Relaxed structures from a DFT study of a free-standing (001) film of 10 cation layers cut from rutile (P42/mnm) TiO2; 2×2 cell, with 4 HCl taken up on each face per 84 Å² cell

They can include metastable forms, forms that only their symmetry keeps from distorting, and reference structures, such as a clean host or a free molecule. Many lattices were held, and may come from another functional. Learned potentials proposed many of the starting structures, and made any amorphous part.

A film (8 Cl, 8 H, 80 O and 40 Ti atoms), relaxed in r2SCAN+rVV10:
136
Lattice="9.1678 0 0 0 9.1678 0 0 0 31.3" pbc="T T F"
Cl 8.491 0.676 7.013
Cl 0.682 3.923 7.013
Cl 3.907 5.26 7.013
Cl 5.266 8.507 7.013
H 1.393 1.796 8.1
H 7.78 2.803 8.1
H 5.977 6.38 8.1
H 3.196 7.386 8.1
O 1.417 1.298 8.935
O 7.756 3.3 8.936
O 6.001 5.882 8.935
O 3.172 7.884 8.936
Ti 9.006 0.049 9.132
O 5.84 1.459 9.086
O 3.333 3.14 9.086
Ti 0.166 4.551 9.132
Ti 4.422 4.633 9.132
O 1.256 6.043 9.086
O 7.917 7.724 9.086
Ti 4.75 9.134 9.132
Ti 2.436 2.265 10.338
Ti 6.737 2.334 10.338
Ti 7.019 6.849 10.337
Ti 2.153 6.918 10.338
O 3.663 0.804 10.483
O 8.216 0.952 10.452
O 0.956 3.647 10.452
O 5.51 3.795 10.484
O 8.247 5.388 10.483
O 3.633 5.536 10.452
O 5.54 8.231 10.452
O 0.926 8.379 10.484
O 5.942 1.423 11.927
O 3.23 3.175 11.927
O 1.359 6.007 11.927
O 7.814 7.759 11.927
O 1.387 1.415 11.967
O 7.785 3.184 11.967
O 5.971 5.999 11.967
O 3.201 7.768 11.967
Ti 0.065 0.03 12.062
Ti 4.649 4.614 12.062
Ti 9.106 4.569 12.062
Ti 4.522 9.153 12.062
Ti 2.284 2.346 13.329
Ti 6.888 2.252 13.329
Ti 2.304 6.836 13.329
Ti 6.868 6.93 13.329
O 3.684 0.896 13.439
O 8.25 0.892 13.436
O 0.921 3.707 13.436
O 5.488 3.704 13.439
O 3.666 5.476 13.436
O 8.268 5.48 13.439
O 0.904 8.287 13.439
O 5.505 8.291 13.436
O 1.389 1.405 14.902
O 5.971 1.41 14.907
O 3.201 3.189 14.907
O 7.783 3.194 14.902
O 1.387 5.994 14.907
O 5.973 5.988 14.902
O 3.199 7.778 14.902
O 7.785 7.773 14.907
Ti 4.574 0.023 15.007
Ti 4.6 4.577 15.007
Ti 9.158 4.607 15.007
Ti 0.016 9.161 15.007
Ti 2.291 2.29 16.293
Ti 6.884 2.31 16.293
Ti 2.3 6.894 16.293
Ti 6.875 6.874 16.293
O 3.681 0.901 16.399
O 8.262 0.898 16.392
O 0.91 3.7 16.392
O 5.491 3.698 16.399
O 3.678 5.482 16.392
O 8.265 5.485 16.399
O 0.907 8.282 16.399
O 5.494 8.284 16.392
O 1.372 1.414 17.862
O 5.978 1.412 17.863
O 3.193 3.186 17.863
O 7.8 3.184 17.861
O 1.394 5.996 17.863
O 5.956 5.997 17.862
O 3.216 7.768 17.861
O 7.777 7.77 17.863
Ti 9.152 0.053 17.97
Ti 0.02 4.545 17.97
Ti 4.568 4.637 17.97
Ti 4.604 9.129 17.97
Ti 2.362 2.26 19.238
Ti 6.808 2.337 19.238
Ti 6.946 6.844 19.238
Ti 2.224 6.921 19.238
O 3.68 0.889 19.331
O 5.491 3.709 19.33
O 8.263 5.473 19.331
O 0.908 8.292 19.33
O 8.232 0.883 19.376
O 0.939 3.715 19.376
O 3.648 5.467 19.376
O 5.522 8.299 19.376
O 1.339 1.353 20.846
O 5.956 1.503 20.815
O 3.215 3.094 20.815
O 7.831 3.245 20.846
O 5.923 5.937 20.846
O 1.372 6.087 20.815
O 7.799 7.678 20.815
O 3.247 7.828 20.846
Ti 4.729 0.043 20.962
Ti 0.145 4.627 20.962
Ti 4.442 4.555 20.962
Ti 9.026 9.139 20.962
O 8.129 0.846 22.214
Ti 2.128 2.258 22.169
Ti 7.043 2.34 22.169
O 1.042 3.752 22.214
O 3.545 5.43 22.214
Ti 6.712 6.842 22.169
Ti 2.459 6.924 22.169
O 5.626 8.336 22.214
O 3.707 1.011 22.364
O 5.463 3.586 22.364
O 8.291 5.595 22.364
O 0.879 8.17 22.364
H 3.689 0.516 23.201
H 5.481 4.081 23.201
H 8.273 5.1 23.201
H 0.897 8.665 23.201
Cl 1.613 1.63 24.287
Cl 7.56 2.968 24.287
Cl 6.196 6.214 24.287
Cl 2.976 7.552 24.287

A film (8 Cl, 8 H, 80 O and 40 Ti atoms), relaxed in r2SCAN+rVV10:
136
Lattice="9.1678 0 0 0 9.1678 0 0 0 31.3" pbc="T T F"
Cl 3.924 0.682 7.018
Cl 5.193 3.968 6.994
Cl 8.466 5.232 7.021
Cl 0.718 8.448 7.035
H 6.015 1.745 8.105
H 3.176 2.757 8.091
H 6.368 6.016 8.1
H 1.376 6.374 8.112
O 3.157 3.253 8.928
O 1.419 5.865 8.942
O 5.882 6.029 8.943
O 6.012 1.274 8.954
Ti 4.418 0.04 9.144
O 1.213 1.432 9.1
O 7.895 3.146 9.09
Ti 9.004 4.622 9.142
O 3.306 7.733 9.078
O 7.763 7.921 9.08
Ti 0.117 9.052 9.116
Ti 4.67 4.489 9.16
Ti 2.109 2.278 10.339
Ti 2.413 6.875 10.339
Ti 6.908 7.065 10.336
Ti 7.035 2.249 10.352
O 3.629 0.949 10.459
O 8.277 0.851 10.531
O 5.521 3.638 10.454
O 0.918 3.779 10.49
O 3.705 5.416 10.459
O 8.211 5.524 10.462
O 0.952 8.211 10.463
O 5.474 8.341 10.49
O 1.369 1.408 11.948
O 7.796 3.186 11.948
O 3.218 7.755 11.935
O 5.97 1.403 11.976
O 3.198 3.198 11.973
O 1.398 5.981 11.969
O 5.943 5.981 11.957
O 7.772 7.772 11.957
Ti 4.651 0.019 12.072
Ti 9.131 0.023 12.082
Ti 0.065 4.602 12.071
Ti 4.556 4.594 12.083
Ti 2.337 2.302 13.337
Ti 6.87 2.333 13.343
Ti 6.841 6.807 13.332
Ti 2.292 6.906 13.336
O 3.667 0.888 13.446
O 0.896 3.691 13.449
O 8.262 5.485 13.446
O 5.485 8.28 13.448
O 8.267 0.892 13.455
O 5.493 3.691 13.45
O 3.682 5.478 13.452
O 0.911 8.274 13.45
O 1.385 1.395 14.923
O 5.971 1.4 14.914
O 3.192 3.186 14.912
O 7.776 3.19 14.918
O 1.39 5.981 14.914
O 5.97 5.98 14.916
O 3.196 7.771 14.919
O 7.778 7.772 14.918
Ti 4.57 0.01 15.019
Ti 4.586 4.575 15.035
Ti 9.157 4.597 15.018
Ti 0.01 9.152 15.018
Ti 2.275 2.281 16.304
Ti 6.872 2.276 16.305
Ti 2.279 6.872 16.304
Ti 6.895 6.9 16.302
O 3.679 0.898 16.411
O 8.261 0.891 16.406
O 0.905 3.696 16.404
O 5.486 3.688 16.413
O 3.677 5.475 16.407
O 8.261 5.48 16.411
O 0.904 8.269 16.415
O 5.486 8.277 16.404
O 1.37 1.409 17.874
O 5.976 1.404 17.876
O 3.191 3.183 17.877
O 7.795 3.177 17.876
O 1.392 5.987 17.876
O 5.953 5.991 17.878
O 3.211 7.761 17.877
O 7.773 7.766 17.875
Ti 9.163 0.044 17.99
Ti 9.166 4.54 17.983
Ti 4.584 4.626 17.989
Ti 4.583 9.124 17.985
O 3.674 0.885 19.345
Ti 2.361 2.271 19.251
Ti 6.813 2.324 19.252
O 5.491 3.699 19.348
O 8.259 5.47 19.345
Ti 6.931 6.838 19.251
Ti 2.23 6.905 19.252
O 0.906 8.283 19.346
O 8.232 0.875 19.39
O 0.933 3.709 19.388
O 3.648 5.46 19.391
O 5.518 8.294 19.389
O 5.955 1.496 20.831
O 3.211 3.09 20.831
O 1.371 6.08 20.831
O 7.795 7.674 20.831
O 1.336 1.345 20.863
O 7.829 3.237 20.861
O 5.92 5.932 20.861
O 3.244 7.823 20.862
Ti 4.726 0.037 20.976
Ti 0.144 4.619 20.977
Ti 4.439 4.551 20.981
Ti 9.024 9.131 20.979
O 8.128 0.84 22.23
Ti 2.123 2.248 22.185
Ti 7.041 2.334 22.184
O 1.039 3.745 22.229
O 3.544 5.425 22.232
Ti 6.711 6.838 22.183
Ti 2.457 6.92 22.185
O 5.62 8.329 22.228
O 3.706 1.007 22.38
O 5.462 3.582 22.38
O 8.287 5.586 22.377
O 0.876 8.162 22.383
H 3.689 0.511 23.217
H 5.479 4.074 23.219
H 8.27 5.093 23.215
H 0.895 8.659 23.219
Cl 1.603 1.619 24.302
Cl 7.553 2.959 24.305
Cl 6.202 6.216 24.306
Cl 2.976 7.547 24.303

A film (8 Cl, 8 H, 80 O and 40 Ti atoms), relaxed in r2SCAN+rVV10:
136
Lattice="9.1678 0 0 0 9.1678 0 0 0 31.4" pbc="T T F"
Cl 0.408 8.745 7.008
Cl 3.899 0.684 7.111
Cl 8.461 5.292 7.124
Cl 5.35 3.803 7.164
H 1.762 1.411 8.195
H 6.356 6.004 8.204
H 5.893 1.772 8.255
H 7.345 3.324 8.256
O 5.844 6.026 9.032
O 6.016 1.272 9.082
O 1.305 1.412 9.053
O 7.867 3.178 9.066
O 3.307 7.754 9.139
Ti 4.396 0.03 9.228
O 3.132 3.332 9.169
Ti 9.145 4.775 9.228
O 1.448 5.827 9.158
O 7.74 7.878 9.183
Ti 0.011 9.026 9.198
Ti 4.6 4.447 9.253
Ti 2.35 6.836 10.342
Ti 2.266 2.438 10.432
Ti 6.847 7.02 10.442
O 5.516 3.642 10.541
O 0.931 8.23 10.538
O 3.624 0.946 10.566
O 8.334 0.918 10.569
Ti 6.978 2.218 10.557
O 0.806 3.669 10.594
O 3.767 5.5 10.602
O 8.229 5.546 10.564
O 5.46 8.325 10.596
O 5.998 1.399 12.014
O 3.171 3.226 12.035
O 7.752 3.192 12.029
O 7.766 7.803 12.037
O 1.393 1.392 12.061
O 1.397 5.952 12.054
O 5.978 5.983 12.064
O 3.197 7.792 12.064
Ti 0.035 0.04 12.16
Ti 0.039 4.586 12.15
Ti 4.584 4.661 12.157
Ti 4.576 9.133 12.151
Ti 2.314 2.29 13.424
Ti 2.275 6.886 13.403
Ti 6.901 6.876 13.427
O 3.697 0.929 13.539
O 8.273 0.901 13.526
Ti 6.841 2.313 13.48
O 0.88 3.685 13.538
O 5.478 3.678 13.536
O 3.688 5.49 13.545
O 8.261 5.489 13.538
O 0.894 8.263 13.538
O 5.481 8.289 13.536
O 1.389 1.396 15.002
O 5.981 1.402 15.003
O 3.183 3.201 15.005
O 7.768 3.192 14.999
O 1.389 5.98 15.005
O 5.969 5.984 15.004
O 3.19 7.785 15.004
O 7.771 7.781 15.005
Ti 4.564 0.006 15.099
Ti 9.163 0.005 15.101
Ti 4.587 4.579 15.11
Ti 9.159 4.604 15.098
Ti 2.285 2.295 16.389
Ti 6.872 2.301 16.419
Ti 2.28 6.888 16.383
Ti 6.868 6.877 16.391
O 3.681 0.908 16.496
O 8.259 0.901 16.492
O 0.895 3.695 16.492
O 5.484 3.691 16.499
O 3.677 5.484 16.493
O 8.257 5.485 16.496
O 0.898 8.277 16.494
O 5.486 8.285 16.492
O 1.368 1.411 17.961
O 5.975 1.412 17.963
O 3.185 3.19 17.961
O 7.79 3.184 17.962
O 1.388 5.993 17.96
O 5.949 5.998 17.961
O 3.207 7.77 17.961
O 7.772 7.771 17.961
Ti 9.159 0.044 18.07
Ti 0.005 4.554 18.064
Ti 4.567 4.636 18.07
Ti 4.582 9.132 18.065
Ti 2.352 2.267 19.335
Ti 6.806 2.335 19.35
Ti 2.226 6.914 19.335
Ti 6.936 6.852 19.336
O 3.673 0.894 19.43
O 5.487 3.706 19.431
O 8.255 5.475 19.43
O 0.903 8.289 19.432
O 8.229 0.881 19.473
O 0.929 3.716 19.472
O 3.644 5.467 19.475
O 5.515 8.302 19.473
O 1.332 1.354 20.944
O 5.952 1.502 20.917
O 3.207 3.098 20.915
O 7.824 3.242 20.946
O 5.916 5.938 20.945
O 1.368 6.085 20.914
O 7.791 7.681 20.914
O 3.242 7.827 20.944
Ti 4.722 0.04 21.058
Ti 0.14 4.627 21.058
Ti 4.437 4.555 21.065
Ti 9.019 9.141 21.06
O 8.124 0.846 22.316
Ti 2.12 2.258 22.267
Ti 7.039 2.339 22.274
O 1.032 3.751 22.313
O 3.54 5.43 22.315
Ti 6.705 6.842 22.267
Ti 2.452 6.924 22.267
O 5.617 8.336 22.313
O 3.7 1.012 22.46
O 5.458 3.586 22.466
O 8.284 5.595 22.461
O 0.874 8.171 22.462
H 3.685 0.519 23.299
H 5.474 4.081 23.303
H 8.27 5.103 23.299
H 0.891 8.665 23.299
Cl 1.609 1.632 24.387
Cl 7.552 2.966 24.392
Cl 6.192 6.216 24.387
Cl 2.966 7.548 24.387

A film (8 Cl, 8 H, 80 O and 40 Ti atoms), relaxed in r2SCAN+rVV10:
136
Lattice="9.1678 0 0 0 9.1678 0 0 0 31.3" pbc="T T F"
Cl 8.505 0.648 7.004
Cl 0.655 3.914 7.004
Cl 3.921 5.232 7.004
Cl 5.239 8.498 7.004
H 6.339 1.416 8.105
H 1.423 1.747 8.104
H 1.755 6 8.105
H 6.007 6.331 8.104
O 1.438 1.264 8.949
O 5.855 1.431 8.948
O 6.022 5.848 8.948
O 1.271 6.015 8.948
Ti 9.005 0.038 9.13
O 3.295 3.16 9.064
O 7.751 3.288 9.064
Ti 0.045 4.415 9.13
Ti 4.421 4.622 9.13
O 7.879 7.744 9.064
O 3.167 7.872 9.064
Ti 4.628 8.999 9.13
Ti 2.447 2.276 10.337
Ti 6.866 2.441 10.337
Ti 7.03 6.86 10.337
Ti 2.282 7.025 10.337
O 3.752 0.883 10.481
O 8.217 0.938 10.456
O 0.945 3.627 10.456
O 5.472 3.745 10.481
O 3.633 5.522 10.456
O 8.336 5.467 10.481
O 5.529 8.21 10.456
O 0.888 8.328 10.481
O 3.21 3.18 11.938
O 7.773 3.205 11.937
O 3.189 7.789 11.937
O 7.794 7.764 11.938
O 1.405 1.381 11.954
O 5.974 1.4 11.955
O 1.39 5.984 11.955
O 5.989 5.965 11.954
Ti 0.059 0.013 12.062
Ti 4.607 0.059 12.062
Ti 0.023 4.643 12.062
Ti 4.643 4.597 12.062
Ti 2.278 2.311 13.329
Ti 6.913 2.274 13.329
Ti 2.329 6.857 13.329
Ti 6.862 6.895 13.329
O 3.695 0.893 13.439
O 8.27 0.9 13.436
O 0.908 3.68 13.436
O 5.483 3.686 13.439
O 3.687 5.484 13.436
O 8.279 5.477 13.439
O 0.899 8.27 13.439
O 5.492 8.263 13.436
O 1.397 1.386 14.904
O 5.981 1.39 14.904
O 3.195 3.185 14.904
O 7.779 3.188 14.905
O 1.397 5.974 14.904
O 5.981 5.97 14.904
O 3.195 7.772 14.905
O 7.779 7.769 14.904
Ti 0.003 4.574 15.007
Ti 4.592 4.566 15.007
Ti 0.008 9.15 15.007
Ti 4.587 9.158 15.007
Ti 2.296 2.278 16.293
Ti 6.874 2.276 16.294
Ti 2.29 6.86 16.294
Ti 6.88 6.862 16.293
O 3.69 0.895 16.396
O 8.271 0.894 16.396
O 0.905 3.681 16.396
O 5.485 3.679 16.397
O 3.687 5.478 16.396
O 8.274 5.479 16.396
O 0.901 8.263 16.397
O 5.489 8.265 16.396
O 1.391 1.387 17.863
O 5.985 1.395 17.862
O 3.19 3.183 17.862
O 7.781 3.193 17.864
O 1.401 5.979 17.862
O 5.975 5.97 17.863
O 3.197 7.776 17.864
O 7.773 7.767 17.862
Ti 0.01 0.022 17.971
Ti 4.594 4.606 17.971
Ti 9.153 4.559 17.971
Ti 4.569 9.143 17.971
Ti 2.28 2.339 19.239
Ti 6.824 2.316 19.24
Ti 2.24 6.9 19.24
Ti 6.864 6.923 19.239
O 0.912 3.687 19.346
O 5.478 3.674 19.345
O 0.894 8.258 19.345
O 5.496 8.271 19.346
O 3.698 0.91 19.363
O 8.256 0.888 19.364
O 3.672 5.472 19.364
O 8.282 5.494 19.363
O 1.354 1.333 20.843
O 5.995 1.456 20.819
O 3.13 3.173 20.818
O 7.833 3.231 20.842
O 5.938 5.917 20.843
O 1.411 6.04 20.819
O 3.249 7.815 20.842
O 7.714 7.757 20.818
Ti 4.603 0.152 20.962
Ti 4.433 4.566 20.963
Ti 0.019 4.736 20.962
Ti 9.016 9.15 20.963
O 8.168 0.866 22.236
O 3.718 0.998 22.236
Ti 2.253 2.121 22.171
Ti 7.047 2.332 22.171
O 3.585 5.45 22.236
O 8.301 5.582 22.236
Ti 6.837 6.705 22.171
Ti 2.463 6.915 22.171
O 5.445 3.553 22.352
O 1.031 3.722 22.351
O 0.861 8.137 22.352
O 5.615 8.306 22.351
H 0.55 3.714 23.196
H 5.454 4.035 23.197
H 5.134 8.298 23.196
H 0.87 8.619 23.197
Cl 1.641 1.618 24.296
Cl 7.55 2.943 24.296
Cl 6.225 6.202 24.296
Cl 2.966 7.527 24.296

A film (8 Cl, 8 H, 80 O and 40 Ti atoms), relaxed in r2SCAN+rVV10:
136
Lattice="9.1678 0 0 0 9.1678 0 0 0 31.3" pbc="T T F"
Cl 3.93 0.668 6.992
Cl 5.245 3.936 6.992
Cl 8.515 5.25 6.992
Cl 0.669 8.512 6.993
H 3.163 2.833 8.093
H 7.417 3.166 8.091
H 7.746 7.416 8.093
H 2.832 7.749 8.091
O 7.898 3.15 8.936
O 3.148 3.316 8.937
O 3.317 7.732 8.934
O 7.732 7.9 8.937
O 6.003 1.292 9.049
Ti 4.541 0.166 9.118
O 1.29 1.42 9.052
Ti 4.747 4.545 9.119
Ti 9.126 4.751 9.118
O 1.42 5.876 9.052
O 5.877 6.003 9.054
Ti 0.167 9.124 9.118
Ti 6.887 2.14 10.321
Ti 2.138 2.305 10.325
Ti 2.306 6.725 10.324
Ti 6.723 6.89 10.327
O 3.641 0.954 10.443
O 5.535 3.641 10.445
O 8.226 5.539 10.445
O 0.954 8.225 10.443
O 8.28 0.834 10.468
O 0.834 3.699 10.469
O 3.697 5.419 10.469
O 5.418 8.282 10.468
O 1.374 1.398 11.925
O 5.982 1.376 11.923
O 3.179 3.197 11.944
O 7.782 3.182 11.939
O 1.398 5.96 11.925
O 5.959 5.981 11.925
O 3.197 7.766 11.942
O 7.762 7.781 11.944
Ti 9.149 4.527 12.049
Ti 4.569 9.113 12.05
Ti 4.527 4.555 12.05
Ti 9.097 9.154 12.051
Ti 2.306 2.254 13.318
Ti 6.848 2.315 13.313
Ti 6.89 6.838 13.319
Ti 2.262 6.894 13.312
O 3.679 0.9 13.423
O 8.269 0.894 13.427
O 0.891 3.686 13.428
O 5.483 3.678 13.422
O 3.686 5.477 13.428
O 8.263 5.483 13.424
O 0.898 8.263 13.425
O 5.476 8.271 13.428
O 1.392 1.391 14.894
O 5.977 1.39 14.889
O 3.186 3.192 14.893
O 7.774 3.19 14.892
O 1.395 5.975 14.892
O 5.974 5.976 14.894
O 3.192 7.776 14.89
O 7.771 7.774 14.893
Ti 0.024 4.58 14.995
Ti 4.56 4.61 14.999
Ti 0.012 9.157 14.996
Ti 4.595 9.154 14.997
Ti 2.301 2.297 16.283
Ti 6.876 2.289 16.267
Ti 2.302 6.883 16.284
Ti 6.882 6.883 16.284
O 3.688 0.903 16.382
O 8.27 0.9 16.388
O 0.896 3.682 16.387
O 5.479 3.681 16.385
O 3.683 5.486 16.384
O 8.27 5.485 16.383
O 0.896 8.262 16.38
O 5.481 8.268 16.387
O 5.98 1.393 17.848
O 7.766 3.203 17.848
O 1.398 5.978 17.848
O 1.399 1.38 17.854
O 3.184 3.189 17.853
O 5.979 5.967 17.855
O 3.183 7.789 17.85
O 7.764 7.776 17.851
Ti 4.549 0.006 17.965
Ti 9.163 0.05 17.963
Ti 4.659 4.552 17.968
Ti 9.121 4.584 17.956
Ti 6.871 2.269 19.218
Ti 2.262 2.359 19.23
Ti 2.271 6.842 19.22
Ti 6.845 6.942 19.231
O 8.258 0.906 19.327
O 0.887 3.678 19.323
O 5.475 3.651 19.346
O 3.686 5.483 19.344
O 5.478 8.275 19.331
O 3.705 0.928 19.368
O 8.273 5.505 19.353
O 0.883 8.247 19.354
O 1.349 1.332 20.838
O 6.042 1.417 20.84
O 3.11 3.186 20.81
O 7.819 3.23 20.841
O 5.926 5.928 20.836
O 1.438 5.989 20.769
O 3.247 7.832 20.839
O 7.683 7.789 20.809
Ti 0.042 4.748 20.946
Ti 4.583 0.128 20.962
Ti 4.387 4.618 20.964
Ti 0.011 8.981 20.961
Ti 6.968 2.38 22.138
O 3.732 1.025 22.225
Ti 2.249 2.126 22.158
O 3.527 5.468 22.222
O 8.309 5.602 22.209
Ti 6.835 6.712 22.159
Ti 2.408 6.998 22.189
O 0.853 8.082 22.202
O 1.015 3.717 22.345
O 8.21 0.872 22.367
O 5.434 3.599 22.352
O 5.601 8.301 22.357
H 8.701 0.886 23.208
H 0.546 3.728 23.195
H 5.442 4.079 23.199
H 5.097 8.265 23.19
Cl 1.605 1.629 24.282
Cl 7.479 2.894 24.308
Cl 6.225 6.175 24.281
Cl 3.018 7.605 24.266
